Relaxed crystal structures

PaC (P63/mmc), relaxed in r2SCAN:
{"group": "P6_3/mmc", "cell": {"a": 3.481, "c": 6.139}, "sites": [["Pa", "2c", "1/3", "2/3", 0.25], ["C", "2a", 0, 0, 0]]}

PaC (I41md), relaxed in r2SCAN:
{"group": "I4_1md", "cell": {"a": 3.23, "c": 12.282}, "sites": [["Pa", "4a", 0, 0, 0], ["C", "4a", 0, 0, 0.4258]]}
